Relaxed structures from a DFT study of an O vacancy near the interface of amorphous Al2O3 on amorphous InGaZn4O7

They can include metastable forms and reference structures, such as a clean host or a free molecule. Learned potentials proposed many of the starting structures, and made any amorphous part.

A periodic cell (Al104Ga22In22O309Zn88, charge +1, net moment 1 μB), relaxed in HSE06:
545
Lattice="11 11 0 -11 11 0 0 0 25.5228" pbc="T T T"
Zn 3.605 4.397 0.034
Al -7.377 12.346 0.021
Al 3.645 12.335 0.022
Zn 3.562 15.391 0.039
O -5.413 14.954 0.136
Zn 0.567 1.365 0.157
O -2.429 7.777 0.168
Zn 0.571 12.328 0.152
O 5.518 14.888 0.16
O -2.46 18.626 0.248
Al -0.302 4.602 0.333
Zn 2.292 6.937 0.308
Al -0.319 15.579 0.302
Zn -0.467 7.913 0.424
Zn -5.896 8.647 0.358
Zn 5.132 8.623 0.4
Zn 2.238 17.996 0.389
Zn -0.475 18.892 0.407
Ga 6.676 11.433 0.507
Ga -4.353 11.523 0.501
In -3.599 16.685 0.497
O 7.012 9.653 0.613
O -3.982 9.757 0.574
In -3.423 5.833 0.657
O -7.774 8.867 0.749
O 3.231 8.815 0.758
O 3.034 5.616 1.427
O -4.993 7.213 1.403
Zn 8.628 13.282 1.406
Zn -2.368 13.356 1.369
O 2.989 16.607 1.425
O 6.065 7.121 1.451
O -7.022 12.88 1.671
O 3.981 12.85 1.683
O -0.538 1.61 1.798
O -0.568 12.563 1.786
O -3.233 15.077 1.983
O -3.216 3.954 2.058
O -0.124 4.508 2.118
O 0.868 7.615 2.106
In -3.255 8.45 2.103
O 6.867 12.34 2.094
O -4.114 12.421 2.105
O -0.138 15.468 2.085
O 0.934 18.64 2.057
In 7.791 8.334 2.177
In 5.737 14.192 2.241
In -5.294 14.209 2.312
Zn 4.479 6.512 2.436
Zn 4.462 17.519 2.363
O -2.385 6.57 2.526
Zn 1.381 5.72 2.555
Zn -8.558 8.941 2.589
Zn 2.373 8.899 2.573
Zn 1.334 16.72 2.571
Zn -0.321 10.915 2.758
Zn 10.809 10.963 2.756
O -1.465 20.509 2.816
O -1.466 9.358 2.949
O -9.278 10.694 3.024
O 1.674 10.688 3.026
Ga -7.917 11.985 3.048
Ga 3.065 11.965 3.027
Zn 0.363 2.825 3.146
Zn 0.362 13.797 3.117
O -2.017 17.756 3.051
O -6.061 15.889 3.347
O 4.92 15.881 3.288
Zn -0.463 18.868 3.487
In -2.057 4.831 3.623
Zn -0.484 7.725 3.558
O -7.211 7.894 3.626
O 3.791 7.932 3.622
O -4.041 9.563 3.641
In -2.057 15.777 3.634
O 6.962 9.518 3.652
O -6.58 10.932 3.75
O 2.196 2.48 3.773
Zn -4.687 11.577 3.785
Zn 6.286 11.641 3.824
O 2.195 13.439 3.789
O 4.389 11.006 3.856
O 1.971 5.488 4.435
Zn -5.753 8.968 4.436
Zn 5.253 8.98 4.449
O -5.704 13.44 4.394
O 5.504 13.538 4.37
O 1.981 16.437 4.428
Ga 8.7 10.108 4.463
In 3.481 3.881 4.647
Ga -2.359 10.019 4.596
In 3.487 14.855 4.6
O -0.779 3.414 4.691
O 10.329 11.217 4.748
O -0.774 14.338 4.66
Zn -5.224 5.746 4.823
O -0.735 11.173 4.768
O 0.925 8.429 4.898
Zn -5.04 16.697 4.92
O 0.838 19.287 4.905
O -1.041 6.334 4.997
Zn 2.593 7.326 5.066
Zn 1.055 10.387 5.063
O -3.501 15.576 5.063
Zn 2.585 18.281 5.072
O 7.697 11.479 5.247
O -3.406 5.019 5.281
Zn -10.012 10.294 5.288
O -3.36 11.44 5.321
O -4.628 7.389 5.565
Zn -6.677 11.601 5.613
O -1.912 19.661 5.567
In 0.397 4.863 5.721
O 6.264 7.403 5.698
Zn 4.232 11.486 5.744
O -2.068 8.655 5.8
In 0.433 15.775 5.764
Zn -1.537 1.608 5.889
Ga -2.853 6.873 5.902
Zn -1.575 12.586 5.909
O 4.673 4.684 6.097
O -8.526 11.292 6.12
O 4.669 15.654 6.069
O -5.983 9.778 6.202
O 5.06 9.771 6.227
O 2.377 11.21 6.226
In -4.561 14.155 6.175
In 6.457 14.24 6.17
In -0.249 7.994 6.617
Ga 7.732 7.98 6.595
O 1.822 3.625 6.666
O 1.877 14.575 6.703
In -0.263 18.982 6.736
Zn 6.653 10.855 6.819
O 3.267 18.729 6.824
Zn 1.546 1.698 6.946
O 3.135 7.758 6.872
Zn -4.382 10.811 6.897
O -5.606 12.458 7.045
Zn 1.52 12.677 7.045
O 5.409 12.436 7.055
O 8.184 13.43 7.135
Zn -5.619 8.145 7.221
O -2.814 13.387 7.191
Zn 5.057 8.132 7.269
Zn -8.05 9.651 7.321
O 0.534 6.18 7.409
O 0.584 17.184 7.434
O 0.812 20.592 7.38
Zn 2.668 9.628 7.505
O -0.261 1.529 7.57
O -0.284 12.493 7.615
O -2.27 6.912 7.732
O 0.714 9.416 7.687
O 7.259 9.321 7.844
O -2.066 18.201 7.824
Zn 4.694 5.121 7.975
Zn 4.687 16.128 7.952
O 6.251 15.036 8.192
O -4.734 15.056 8.211
Zn 2.369 17.82 8.239
Zn 2.264 6.772 8.27
O -4.246 9.622 8.416
Zn -1.293 2.88 8.532
Ga 1.969 3.834 8.525
O -5.395 6.758 8.538
Zn -1.315 13.896 8.527
O 5.585 6.802 8.569
Zn -10.866 10.9 8.627
Zn 4.252 12.137 8.591
Zn -6.761 12.206 8.582
Ga 2 14.837 8.558
Zn 0.012 10.886 8.697
Zn -3.694 5.639 8.826
Zn -4.006 13.367 8.81
Zn 6.994 13.371 8.792
O -7.137 10.321 8.923
O -8.434 13.134 8.902
O 2.6 13.119 8.937
Zn -3.744 16.62 8.944
Zn -0.761 5.741 8.951
O 3.862 10.255 8.957
Zn -0.732 16.763 8.968
O 3.118 5.122 9.114
In -2.664 8.527 9.131
O 3.137 16.142 9.13
O -2.212 4.477 9.338
O -2.197 15.526 9.343
O 0.398 4.034 9.423
O 0.417 15.037 9.433
In 8.418 8.603 9.469
O -1.516 10.15 9.724
O 9.614 10.242 9.723
O 2.395 7.671 9.919
O -5.308 12.419 9.943
O 2.303 18.773 9.855
O 5.694 12.418 9.996
Zn -5.298 10.247 10.075
O -2.422 13.076 10.097
O 8.543 13.068 10.084
O -0.545 7.133 10.279
O -9.794 11.015 10.275
O 1.18 10.985 10.319
O -0.593 18.171 10.314
O -3.453 7.109 10.414
Zn -5.457 7.282 10.402
Zn 5.492 7.326 10.429
O -3.499 18.071 10.482
Zn 5.452 10.508 10.633
In -8.138 9.629 10.67
In 2.778 9.576 10.69
Ga -2.454 11.403 10.839
Ga 8.607 11.415 10.824
In -8.811 12.727 10.999
In 2.18 12.7 11.012
Ga -2.573 3.715 11.107
Ga 1.079 7.238 11.1
Ga -2.558 14.692 11.119
Ga 1.06 18.307 11.089
Zn 3.464 5.122 11.22
O -6.239 8.845 11.231
O 7.297 10.18 11.151
Zn 3.455 16.156 11.228
O 4.709 8.847 11.336
O 6.612 14.954 11.35
Zn 0.407 4.388 11.388
Zn -0.26 9.955 11.424
O -3.839 10.402 11.369
Ga -5.576 13.484 11.403
Ga 5.407 13.564 11.412
O -4.378 14.913 11.356
Zn 0.426 15.406 11.392
O -7.275 14.203 11.52
O 3.7 14.223 11.526
Zn -0.138 21.102 11.463
Zn -2.018 6.968 11.734
O -7.494 11.322 11.818
O 3.632 11.306 11.754
Zn -2.028 17.907 11.808
O -1.392 4.949 11.852
O -1.382 15.93 11.869
O 4.939 6.146 11.958
O -6.059 6.163 11.955
O 1.701 5.754 12.078
O 1.18 8.809 12.051
O 1.695 16.805 12.056
O 1.202 19.856 12.064
O 0.719 2.646 12.162
O -1.232 11.429 12.192
O 0.733 13.656 12.158
O 9.717 11.432 12.262
O -1.596 8.663 12.659
O -1.598 19.642 12.658
Zn -4.534 5.338 12.796
Zn -4.535 16.297 12.788
O -2.555 2.666 12.882
O -2.53 13.657 12.909
Zn 4.721 7.801 13.046
Zn -6.276 7.877 12.981
Zn -3.264 9.596 13.026
Zn 7.784 9.593 13.028
O -5.355 12.639 13.135
O 5.667 12.617 13.104
Ga -0.81 12.972 13.128
Ga -0.825 2.021 13.17
Al -6.863 11.535 13.418
Al 4.145 11.547 13.417
O -2.999 6.25 13.622
O -2.998 17.229 13.634
Zn 0.008 8.581 13.72
Zn 0.02 19.589 13.704
Zn -1.334 5.294 13.807
Zn -1.331 16.271 13.832
O 2.987 7.537 13.904
O 3.006 18.548 13.893
Al 2.003 17.091 14.046
Al 1.998 6.064 14.053
O -4.657 8.335 14.107
O 6.346 8.336 14.101
Ga -3.88 13.427 14.127
Ga 7.114 13.442 14.12
Zn -6.692 14.261 14.083
Zn 4.289 14.289 14.079
Zn 1.578 2.672 14.163
O 2.713 4.421 14.244
O 0.214 6.668 14.244
O 3.171 12.69 14.191
Zn 1.543 13.723 14.16
O 2.713 15.45 14.242
O 0.22 17.682 14.247
O -6.768 9.989 14.342
O 4.222 10.005 14.345
O -7.798 12.659 14.284
O -4.82 15.07 14.345
O 6.165 15.073 14.334
O 0.202 1.243 14.426
O -0.497 3.719 14.404
O 0.198 12.251 14.425
O -0.438 14.738 14.415
O -3.788 10.646 14.617
O 7.207 10.649 14.581
O 1.233 9.64 14.846
O 1.236 20.634 14.858
Al -3.435 7.326 14.985
Al -8.144 8.933 14.959
Al 2.846 8.933 14.958
Al -3.436 18.32 14.987
Al -5.207 9.766 15.261
Al 5.791 9.768 15.252
Al -10.641 11.002 15.574
Al 0.362 11.012 15.57
O -1.956 7.828 15.848
O -3.2 12.892 15.777
O 7.794 12.888 15.76
O -1.966 18.824 15.859
O 4.328 5.684 16.005
O 1.81 6.004 15.997
O -1.289 10.426 15.967
O 9.701 10.416 15.953
Al -2.877 11.184 15.991
Al 8.116 11.18 15.975
O 4.341 16.688 16.019
O 1.82 17.018 16.003
Al -0.25 3.769 16.121
Al 0.178 6.709 16.07
Al -0.227 14.784 16.133
Al -5.116 15.778 16.062
Al 5.89 15.78 16.062
Al 0.188 17.721 16.071
Al 2.953 4.428 16.152
O -4.192 6.375 16.232
O -6.415 14.242 16.166
O 4.577 14.234 16.151
Al 2.955 15.446 16.158
O -4.222 17.385 16.222
O 1.482 3.25 16.265
O 1.502 14.258 16.274
O -0.905 5.414 16.59
O -7.82 8.42 16.601
O 3.179 8.421 16.596
O -5.67 11.16 16.56
O 5.338 11.169 16.552
O -0.892 16.425 16.597
O -4.63 8.899 16.701
O 6.385 8.913 16.69
O -3.61 4.151 16.974
Al -1.272 8.968 16.973
O -3.604 15.166 16.976
Al -1.279 19.968 16.98
O 0.328 8.193 17.07
O -10.116 11.541 17.079
O 0.908 11.549 17.069
Al -6.166 12.779 17.116
Al 4.841 12.786 17.118
O 0.324 19.198 17.08
O -1.164 2.869 17.254
O -1.152 13.887 17.256
Al 3.496 6.487 17.401
Al 3.506 17.495 17.415
Al 1.607 1.996 17.542
Al -2.459 5.359 17.546
Al 1.622 13.003 17.548
Al -3.042 13.543 17.529
Al 7.957 13.528 17.529
Al -2.441 16.357 17.552
O -3.266 11.012 17.732
O 7.738 11.026 17.725
Al -4.582 7.457 17.798
Al 6.413 7.456 17.782
Al 1.917 8.652 17.837
Al 1.917 19.653 17.839
O 3.057 4.725 17.931
O -7.724 12.525 17.939
O 3.29 12.528 17.945
O 3.069 15.73 17.939
Al -4.919 10.243 17.978
Al 6.089 10.251 17.976
O -4.837 13.342 18.205
O 6.165 13.339 18.208
O -5.98 6.561 18.44
O 5.012 6.562 18.424
O -3.223 6.594 18.567
O 2.407 7.189 18.618
O -3.227 17.592 18.554
O 2.413 18.197 18.632
O -1.52 9.433 18.67
O -1.523 20.44 18.677
O -8.791 10.036 18.847
O 2.22 10.037 18.838
O 1.081 2.941 18.931
O 1.094 13.945 18.936
Al -0.814 3.07 19.113
O -1.835 4.575 19.101
O -5.016 8.819 19.077
O 5.979 8.819 19.059
O -2.213 12.9 19.09
O 8.777 12.902 19.102
Al -0.805 14.073 19.11
O -1.831 15.578 19.105
Al -2.062 11.14 19.237
O -5.916 11.129 19.319
O 5.095 11.125 19.331
Al 8.94 11.144 19.252
Al -7.675 11.336 19.252
Al 3.336 11.336 19.253
Al 2.494 4.185 19.482
Al 2.522 15.189 19.496
Al -5.273 14.101 19.716
Al 5.745 14.095 19.727
O -4.561 15.694 20.05
O -4.546 4.69 20.055
O 1.126 5.289 20.071
Al -5.804 5.931 20.08
Al 5.181 5.936 20.063
O 0.729 8.411 20.135
Al -0.996 8.508 20.062
O -7.073 14.104 20.088
O 3.95 14.103 20.104
O 1.145 16.293 20.077
Al -2.827 16.633 20.144
Al -1.001 19.521 20.076
Al -2.82 5.628 20.154
O 0.725 19.413 20.161
Al 2.018 6.955 20.324
O -0.319 11.249 20.259
O 10.67 11.25 20.27
Al 2.03 17.96 20.34
Al -9.822 10.147 20.429
Al 1.186 10.142 20.419
O -1.671 7.001 20.465
Al 5.037 8.649 20.548
O -1.695 18.021 20.459
O 3.562 5.581 20.623
Al -5.952 8.638 20.569
O -3.243 10.806 20.553
O 7.763 10.798 20.572
O 3.579 16.571 20.637
O -8.554 11.423 20.793
O 2.454 11.418 20.788
Al -4.895 11.341 20.851
Al 6.113 11.339 20.874
O -0.467 14.022 20.947
O -0.479 3.019 20.954
O -7.679 8.326 20.977
O 3.31 8.34 20.957
O -5.116 13.061 21.134
O 5.908 13.063 21.149
O -5.134 7.156 21.188
O 5.857 7.165 21.165
Al 0.558 4.356 21.423
Al 0.587 15.345 21.418
O -1.472 9.189 21.643
Al -0.254 1.418 21.683
O -5.7 9.986 21.653
O 5.311 9.97 21.663
Al -0.245 12.418 21.664
O -1.476 20.187 21.669
Al -6.772 13.613 21.82
Al 4.258 13.628 21.847
O 2.179 3.765 22.037
O -2.627 5.55 22.023
O 2.205 14.744 22.034
O -2.605 16.53 22.001
O 1.829 6.645 22.126
O 1.851 17.635 22.14
Al -1.968 7.298 22.188
Al -2.588 10.482 22.219
Al -1.963 18.278 22.192
Al 8.4 10.469 22.254
O -10.056 10.083 22.365
O 0.963 10.064 22.353
Al 3.276 5.341 22.486
O -1.755 12.122 22.517
Al 3.297 16.329 22.505
Al -8.652 11.317 22.587
Al 2.362 11.313 22.576
O 9.247 12.098 22.554
Al -8.006 8.057 22.748
Al 2.972 8.074 22.724
O -7.045 12.145 22.772
O 3.97 12.142 22.776
O -6.311 15.064 22.774
O 4.724 15.075 22.817
O 1.074 1.624 22.94
O 1.077 12.605 22.93
O -0.195 15.803 22.95
O -0.216 4.828 22.958
Al 5.963 7.23 23.041
O -3.358 7.941 23.008
O 7.646 7.892 23.032
O -4.156 11.318 22.983
O 6.841 11.317 22.992
O 4.205 6.834 23.128
Al -5.01 7.215 23.08
O -6.77 6.818 23.159
Al -2.045 4.593 23.345
O -0.562 7.498 23.271
O -3.442 14.362 23.349
Al -2.017 15.549 23.295
O -0.553 18.479 23.27
Al -0.375 9.311 23.366
Al 5.081 10.548 23.388
Al -5.925 10.563 23.376
O 7.569 14.373 23.414
Al -0.386 20.297 23.366
O -7.736 9.838 23.473
O 3.27 9.841 23.475
Al -3.094 12.648 23.532
Al 0.818 6.362 23.64
Al 7.903 12.651 23.556
Al 0.84 17.349 23.652
Al 1.665 3.28 23.767
Al 1.659 14.26 23.763
O 8.949 9.897 23.926
O -2.025 9.955 23.888
Al -4.969 15.181 23.91
Al 6.049 15.215 24.001
O 2.296 5.104 24.079
O 5.769 8.842 24.097
O -5.23 8.875 24.082
O 2.286 16.078 24.075
O -4.505 16.849 24.102
O -4.445 5.874 24.207
O 1.943 7.872 24.201
O 1.955 18.857 24.219
Al -3.291 8.903 24.55
Al 7.71 8.816 24.593
O 3.02 13.726 24.764
O -7.956 13.753 24.755
Al -8.876 9.569 24.985
Al 2.139 9.562 24.992
O 0.415 3.194 25.086
O -1.913 4.755 25.124
O 0.315 9.544 25.074
O -5.941 11.423 25.07
O 5.071 11.38 25.087
O 0.392 14.156 25.071
O -1.932 15.717 25.074
O 0.302 20.52 25.07
O 8.025 12.434 25.274
O -2.991 12.497 25.259
O 0.367 6.165 25.418
O 0.346 17.144 25.411
O -8.826 11.329 25.461
O 2.2 11.306 25.505
